Relaxed structures from a DFT study of CHC adsorbed on Ru(0001) precovered with 7.9 CO per nm²

They can include metastable forms and reference structures, such as a clean host or a free molecule. Learned potentials proposed many of the starting structures, and made any amorphous part.

A slab (C10HO8Ru64), relaxed in rev-vdW-DF2 with the first 32 atoms held:
83
Lattice="10.8425 0 0 -5.4212 9.3898 0 0 0 22.5" pbc="T T F"
Ru 0 1.565 6
Ru 2.711 1.565 6
Ru 5.421 1.565 6
Ru 8.132 1.565 6
Ru -1.355 3.912 6
Ru 1.355 3.912 6
Ru 4.066 3.912 6
Ru 6.777 3.912 6
Ru -2.711 6.26 6
Ru 0 6.26 6
Ru 2.711 6.26 6
Ru 5.421 6.26 6
Ru -4.066 8.607 6
Ru -1.355 8.607 6
Ru 1.355 8.607 6
Ru 4.066 8.607 6
Ru 1.355 0.783 8.138
Ru 4.066 0.783 8.138
Ru 6.777 0.783 8.138
Ru 9.487 0.783 8.138
Ru 0 3.13 8.138
Ru 2.711 3.13 8.138
Ru 5.421 3.13 8.138
Ru 8.132 3.13 8.138
Ru -1.355 5.477 8.138
Ru 1.355 5.477 8.138
Ru 4.066 5.477 8.138
Ru 6.777 5.477 8.138
Ru -2.711 7.825 8.138
Ru 0 7.825 8.138
Ru 2.711 7.825 8.138
Ru 5.421 7.825 8.138
Ru 0.027 1.561 10.241
Ru 5.415 1.558 10.24
Ru 8.141 1.578 10.232
Ru 1.375 3.918 10.248
Ru 4.055 3.906 10.235
Ru -0.001 6.248 10.236
Ru -1.346 8.608 10.248
Ru 2.719 1.563 10.254
Ru -1.361 3.92 10.274
Ru 6.795 3.924 10.272
Ru -2.701 6.242 10.273
Ru 2.708 6.265 10.262
Ru 5.439 6.257 10.253
Ru -4.063 8.618 10.25
Ru 1.35 8.606 10.278
Ru 4.083 8.602 10.278
Ru 2.733 7.896 12.342
Ru 6.742 0.727 12.393
Ru 9.581 0.72 12.351
Ru 1.321 0.758 12.356
Ru 4.103 0.761 12.427
Ru 0.013 3.13 12.376
Ru 2.717 3.143 12.395
Ru 5.432 3.144 12.365
Ru 8.143 3.169 12.395
Ru -1.392 5.448 12.364
Ru 1.385 5.473 12.435
Ru 4.049 5.468 12.44
Ru 6.818 5.451 12.374
Ru -2.734 7.795 12.393
Ru -0.012 7.825 12.449
Ru 5.439 7.836 12.377
C 8.196 1.63 13.622
C 2.811 1.567 13.823
C 5.211 6.31 13.857
C 0.156 6.35 13.887
C 8.201 0.297 13.969
C 2.695 4.931 13.969
C -0.209 9.239 13.97
C -0.039 3.102 14.29
C 5.506 3.156 14.28
C -2.809 7.741 14.302
O 2.595 1.535 14.989
O -0.068 6.198 15.04
O 5.41 6.371 15.024
H 2.713 9.209 14.952
O 2.708 4.82 15.142
O -0.102 9.32 15.142
O -0.073 3.081 15.439
O 5.539 3.156 15.429
O -2.83 7.727 15.451

A slab (C10HO8Ru64), relaxed in rev-vdW-DF2 with the first 32 atoms held:
83
Lattice="10.8425 0 0 -5.4212 9.3898 0 0 0 22.5" pbc="T T F"
Ru 0 1.565 6
Ru 2.711 1.565 6
Ru 5.421 1.565 6
Ru 8.132 1.565 6
Ru -1.355 3.912 6
Ru 1.355 3.912 6
Ru 4.066 3.912 6
Ru 6.777 3.912 6
Ru -2.711 6.26 6
Ru 0 6.26 6
Ru 2.711 6.26 6
Ru 5.421 6.26 6
Ru -4.066 8.607 6
Ru -1.355 8.607 6
Ru 1.355 8.607 6
Ru 4.066 8.607 6
Ru 1.355 0.783 8.138
Ru 4.066 0.783 8.138
Ru 6.777 0.783 8.138
Ru 9.487 0.783 8.138
Ru 0 3.13 8.138
Ru 2.711 3.13 8.138
Ru 5.421 3.13 8.138
Ru 8.132 3.13 8.138
Ru -1.355 5.477 8.138
Ru 1.355 5.477 8.138
Ru 4.066 5.477 8.138
Ru 6.777 5.477 8.138
Ru -2.711 7.825 8.138
Ru 0 7.825 8.138
Ru 2.711 7.825 8.138
Ru 5.421 7.825 8.138
Ru -1.347 3.91 10.241
Ru 1.359 3.911 10.249
Ru 0.029 6.262 10.248
Ru -4.053 8.605 10.248
Ru 0.015 1.561 10.254
Ru 2.711 1.567 10.252
Ru 5.423 1.569 10.27
Ru 8.138 1.565 10.27
Ru 4.064 3.916 10.253
Ru 6.79 3.922 10.263
Ru -2.715 6.268 10.266
Ru 2.714 6.254 10.255
Ru 5.427 6.252 10.273
Ru -1.356 8.589 10.263
Ru 1.353 8.621 10.258
Ru 4.079 8.609 10.252
Ru 6.779 0.828 12.348
Ru 1.36 5.47 12.307
Ru 4.034 5.49 12.311
Ru -2.724 7.817 12.32
Ru -0.001 7.818 12.308
Ru 4.085 0.733 12.426
Ru 1.373 0.766 12.396
Ru 9.481 0.764 12.402
Ru 5.389 3.082 12.366
Ru 8.161 3.086 12.361
Ru -0.017 3.151 12.387
Ru 2.748 3.161 12.418
Ru -1.333 5.535 12.418
Ru 6.788 5.505 12.393
Ru 2.677 7.801 12.411
Ru 5.433 7.77 12.424
C 6.758 4.004 13.639
C 6.768 2.683 14.005
C -1.484 6.079 14.234
C 2.172 7.456 14.211
C 4.475 0.438 14.258
C 1.475 0.696 14.294
C 9.242 0.672 14.283
C -0.109 3.38 14.275
C 3.065 3.481 14.263
C 5.489 7.318 14.271
H 6.769 2.199 14.986
O 1.913 7.269 15.327
O 4.718 0.295 15.382
O 9.092 0.647 15.429
O 1.523 0.658 15.447
O -0.145 3.486 15.425
O 3.256 3.66 15.391
O -1.571 6.377 15.35
O 5.492 7.086 15.405

A slab (C10HO8Ru64), relaxed in rev-vdW-DF2 with the first 32 atoms held:
83
Lattice="10.8425 0 0 -5.4212 9.3898 0 0 0 22.5" pbc="T T F"
Ru 0 1.565 6
Ru 2.711 1.565 6
Ru 5.421 1.565 6
Ru 8.132 1.565 6
Ru -1.355 3.912 6
Ru 1.355 3.912 6
Ru 4.066 3.912 6
Ru 6.777 3.912 6
Ru -2.711 6.26 6
Ru 0 6.26 6
Ru 2.711 6.26 6
Ru 5.421 6.26 6
Ru -4.066 8.607 6
Ru -1.355 8.607 6
Ru 1.355 8.607 6
Ru 4.066 8.607 6
Ru 1.355 0.783 8.138
Ru 4.066 0.783 8.138
Ru 6.777 0.783 8.138
Ru 9.487 0.783 8.138
Ru 0 3.13 8.138
Ru 2.711 3.13 8.138
Ru 5.421 3.13 8.138
Ru 8.132 3.13 8.138
Ru -1.355 5.477 8.138
Ru 1.355 5.477 8.138
Ru 4.066 5.477 8.138
Ru 6.777 5.477 8.138
Ru -2.711 7.825 8.138
Ru 0 7.825 8.138
Ru 2.711 7.825 8.138
Ru 5.421 7.825 8.138
Ru 2.717 1.568 10.234
Ru -1.347 3.905 10.241
Ru 0.02 6.266 10.243
Ru -4.053 8.601 10.248
Ru 4.08 8.605 10.25
Ru 0.01 1.554 10.25
Ru 5.427 1.572 10.284
Ru 8.138 1.563 10.266
Ru 1.369 3.909 10.252
Ru 4.057 3.904 10.283
Ru 6.789 3.922 10.263
Ru 5.427 6.248 10.254
Ru -2.706 6.268 10.263
Ru 2.716 6.251 10.256
Ru -1.355 8.583 10.258
Ru 1.353 8.62 10.259
Ru 6.785 0.808 12.338
Ru 1.347 5.469 12.3
Ru -2.716 7.819 12.319
Ru 0 7.818 12.308
Ru 4.086 0.731 12.42
Ru 1.383 0.78 12.395
Ru 9.48 0.76 12.396
Ru 0.005 3.145 12.387
Ru 2.714 3.115 12.365
Ru 8.156 3.083 12.362
Ru -1.325 5.532 12.423
Ru 4.045 5.475 12.371
Ru 6.801 5.511 12.378
Ru 2.682 7.793 12.406
Ru 5.433 7.766 12.415
Ru 5.405 3.094 12.464
C 6.871 4.075 13.684
C 3.917 3.935 13.83
C 6.845 2.774 14.075
C -1.432 6.066 14.245
C 2.233 7.436 14.219
C 4.524 0.497 14.252
C 1.541 0.749 14.29
C 9.279 0.703 14.284
C 0.054 3.41 14.273
C 5.546 7.362 14.273
H 6.849 2.267 15.042
O 3.874 3.994 15.019
O 1.995 7.232 15.335
O 4.793 0.384 15.373
O 1.611 0.727 15.442
O 9.151 0.69 15.432
O 0.089 3.543 15.419
O -1.497 6.365 15.362
O 5.585 7.163 15.411

A slab (C10HO8Ru64), relaxed in rev-vdW-DF2 with the first 32 atoms held:
83
Lattice="10.8425 0 0 -5.4212 9.3898 0 0 0 22.5" pbc="T T F"
Ru 0 1.565 6
Ru 2.711 1.565 6
Ru 5.421 1.565 6
Ru 8.132 1.565 6
Ru -1.355 3.912 6
Ru 1.355 3.912 6
Ru 4.066 3.912 6
Ru 6.777 3.912 6
Ru -2.711 6.26 6
Ru 0 6.26 6
Ru 2.711 6.26 6
Ru 5.421 6.26 6
Ru -4.066 8.607 6
Ru -1.355 8.607 6
Ru 1.355 8.607 6
Ru 4.066 8.607 6
Ru 1.355 0.783 8.138
Ru 4.066 0.783 8.138
Ru 6.777 0.783 8.138
Ru 9.487 0.783 8.138
Ru 0 3.13 8.138
Ru 2.711 3.13 8.138
Ru 5.421 3.13 8.138
Ru 8.132 3.13 8.138
Ru -1.355 5.477 8.138
Ru 1.355 5.477 8.138
Ru 4.066 5.477 8.138
Ru 6.777 5.477 8.138
Ru -2.711 7.825 8.138
Ru 0 7.825 8.138
Ru 2.711 7.825 8.138
Ru 5.421 7.825 8.138
Ru -1.338 3.914 10.242
Ru 4.048 3.9 10.231
Ru 2.706 6.269 10.244
Ru 0.01 1.561 10.26
Ru 2.708 1.567 10.262
Ru 5.43 1.55 10.272
Ru 8.135 1.572 10.273
Ru 1.37 3.913 10.251
Ru 6.786 3.923 10.253
Ru -2.704 6.252 10.269
Ru 0.012 6.263 10.251
Ru 5.444 6.258 10.267
Ru -4.062 8.607 10.26
Ru -1.345 8.594 10.257
Ru 1.373 8.61 10.253
Ru 4.069 8.587 10.276
Ru 1.361 0.764 12.31
Ru 2.749 3.139 12.315
Ru 5.347 3.078 12.343
Ru 2.706 7.825 12.315
Ru 5.447 7.807 12.317
Ru 9.488 0.708 12.437
Ru 4.022 0.791 12.434
Ru 6.785 0.854 12.377
Ru 0.013 3.082 12.402
Ru 8.218 3.062 12.355
Ru -1.332 5.476 12.386
Ru 1.382 5.475 12.406
Ru 4.072 5.509 12.406
Ru 6.779 5.475 12.399
Ru -2.754 7.816 12.431
Ru 0.036 7.853 12.407
C 6.793 3.891 13.582
C 6.783 2.549 13.941
C 9.264 0.187 14.248
C 0.301 2.607 14.222
C 4.451 5.831 14.245
C 3.793 1.224 14.268
C -1.429 5.327 14.284
C 1.562 5.385 14.297
C -3.187 7.857 14.281
C 0.209 8.141 14.275
H 6.766 2.119 14.95
O 0.461 2.363 15.343
O 3.678 1.471 15.395
O -1.499 5.237 15.432
O 1.647 5.328 15.447
O 4.656 6.017 15.369
O -3.425 7.895 15.413
O 0.31 8.297 15.418
O 3.696 9.304 15.367

A slab (C10HO8Ru64), relaxed in rev-vdW-DF2 with the first 32 atoms held:
83
Lattice="10.8425 0 0 -5.4212 9.3898 0 0 0 22.5" pbc="T T F"
Ru 0 1.565 6
Ru 2.711 1.565 6
Ru 5.421 1.565 6
Ru 8.132 1.565 6
Ru -1.355 3.912 6
Ru 1.355 3.912 6
Ru 4.066 3.912 6
Ru 6.777 3.912 6
Ru -2.711 6.26 6
Ru 0 6.26 6
Ru 2.711 6.26 6
Ru 5.421 6.26 6
Ru -4.066 8.607 6
Ru -1.355 8.607 6
Ru 1.355 8.607 6
Ru 4.066 8.607 6
Ru 1.355 0.783 8.138
Ru 4.066 0.783 8.138
Ru 6.777 0.783 8.138
Ru 9.487 0.783 8.138
Ru 0 3.13 8.138
Ru 2.711 3.13 8.138
Ru 5.421 3.13 8.138
Ru 8.132 3.13 8.138
Ru -1.355 5.477 8.138
Ru 1.355 5.477 8.138
Ru 4.066 5.477 8.138
Ru 6.777 5.477 8.138
Ru -2.711 7.825 8.138
Ru 0 7.825 8.138
Ru 2.711 7.825 8.138
Ru 5.421 7.825 8.138
Ru 0.028 1.559 10.243
Ru 2.708 1.561 10.248
Ru 8.145 1.57 10.215
Ru 1.378 3.919 10.233
Ru 4.071 3.906 10.241
Ru 5.438 6.266 10.233
Ru -1.34 8.611 10.233
Ru 5.421 1.565 10.259
Ru -1.37 3.922 10.267
Ru 6.796 3.908 10.288
Ru -2.7 6.241 10.255
Ru 0.003 6.256 10.268
Ru 2.712 6.261 10.257
Ru -4.066 8.617 10.257
Ru 1.354 8.601 10.278
Ru 4.085 8.6 10.283
Ru 9.579 0.724 12.339
Ru 5.407 3.134 12.291
Ru 6.73 0.715 12.426
Ru 1.337 0.761 12.353
Ru 0.026 3.128 12.364
Ru 2.73 3.149 12.386
Ru -1.361 5.464 12.382
Ru 1.386 5.468 12.426
Ru 4.053 5.462 12.442
Ru -2.716 7.82 12.378
Ru -0.01 7.806 12.399
Ru 5.445 7.84 12.354
Ru 2.74 7.892 12.351
Ru 4.1 0.768 12.456
Ru 8.143 3.147 12.509
Ru 6.81 5.447 12.452
C 8.203 1.53 13.634
C 2.85 1.639 13.848
C 5.372 6.149 13.862
C 0.171 6.342 13.879
C 5.258 0.209 13.994
C 8.22 0.188 13.963
C 7.85 4.563 14.015
C 2.793 4.967 13.982
C 0.004 3.106 14.277
C -2.757 7.826 14.29
H 2.73 9.101 14.948
O 2.62 1.603 15.01
O 5.391 6.442 15.011
O 0.017 6.306 15.051
O 5.393 0.111 15.159
O 7.967 4.625 15.184
O 2.738 4.858 15.151
O -0.027 3.097 15.426
O -2.769 7.836 15.438

A slab (C10HO8Ru64), relaxed in rev-vdW-DF2 with the first 32 atoms held:
83
Lattice="10.8425 0 0 -5.4212 9.3898 0 0 0 22.5" pbc="T T F"
Ru 0 1.565 6
Ru 2.711 1.565 6
Ru 5.421 1.565 6
Ru 8.132 1.565 6
Ru -1.355 3.912 6
Ru 1.355 3.912 6
Ru 4.066 3.912 6
Ru 6.777 3.912 6
Ru -2.711 6.26 6
Ru 0 6.26 6
Ru 2.711 6.26 6
Ru 5.421 6.26 6
Ru -4.066 8.607 6
Ru -1.355 8.607 6
Ru 1.355 8.607 6
Ru 4.066 8.607 6
Ru 1.355 0.783 8.138
Ru 4.066 0.783 8.138
Ru 6.777 0.783 8.138
Ru 9.487 0.783 8.138
Ru 0 3.13 8.138
Ru 2.711 3.13 8.138
Ru 5.421 3.13 8.138
Ru 8.132 3.13 8.138
Ru -1.355 5.477 8.138
Ru 1.355 5.477 8.138
Ru 4.066 5.477 8.138
Ru 6.777 5.477 8.138
Ru -2.711 7.825 8.138
Ru 0 7.825 8.138
Ru 2.711 7.825 8.138
Ru 5.421 7.825 8.138
Ru 0.022 1.558 10.245
Ru 5.409 1.558 10.245
Ru 8.138 1.573 10.217
Ru 1.37 3.917 10.234
Ru 4.062 3.917 10.233
Ru 0.001 6.252 10.247
Ru 5.435 6.254 10.24
Ru 2.718 1.556 10.27
Ru -1.37 3.921 10.273
Ru 6.797 3.915 10.279
Ru -2.704 6.243 10.262
Ru 2.714 6.258 10.26
Ru -4.069 8.608 10.251
Ru -1.344 8.608 10.251
Ru 1.36 8.595 10.287
Ru 4.072 8.595 10.287
Ru 6.694 0.721 12.34
Ru 9.572 0.722 12.341
Ru 1.334 0.764 12.369
Ru 4.091 0.761 12.375
Ru 0.022 3.121 12.358
Ru 2.713 3.132 12.38
Ru 5.397 3.112 12.363
Ru -1.373 5.462 12.426
Ru 1.384 5.476 12.445
Ru 4.046 5.479 12.437
Ru 6.811 5.46 12.439
Ru -2.707 7.841 12.383
Ru -0.014 7.846 12.363
Ru 5.438 7.846 12.357
Ru 2.712 7.917 12.375
Ru 8.139 3.142 12.494
C 8.136 1.483 13.598
C 2.715 1.605 13.794
C 0.063 6.205 13.847
C 5.399 6.189 13.844
C 8.136 0.141 13.954
C 8.067 4.678 13.973
C 2.722 5.104 13.997
C 5.405 3.036 14.28
C 0.001 3.066 14.275
C -2.708 7.876 14.295
O 2.698 1.526 14.98
O 0.005 6.45 15.007
O 5.416 6.461 15
H 2.718 9.093 14.96
O 8.113 4.701 15.152
O 2.723 4.982 15.167
O -0.019 3.046 15.424
O 5.417 3.003 15.429
O -2.709 7.888 15.444
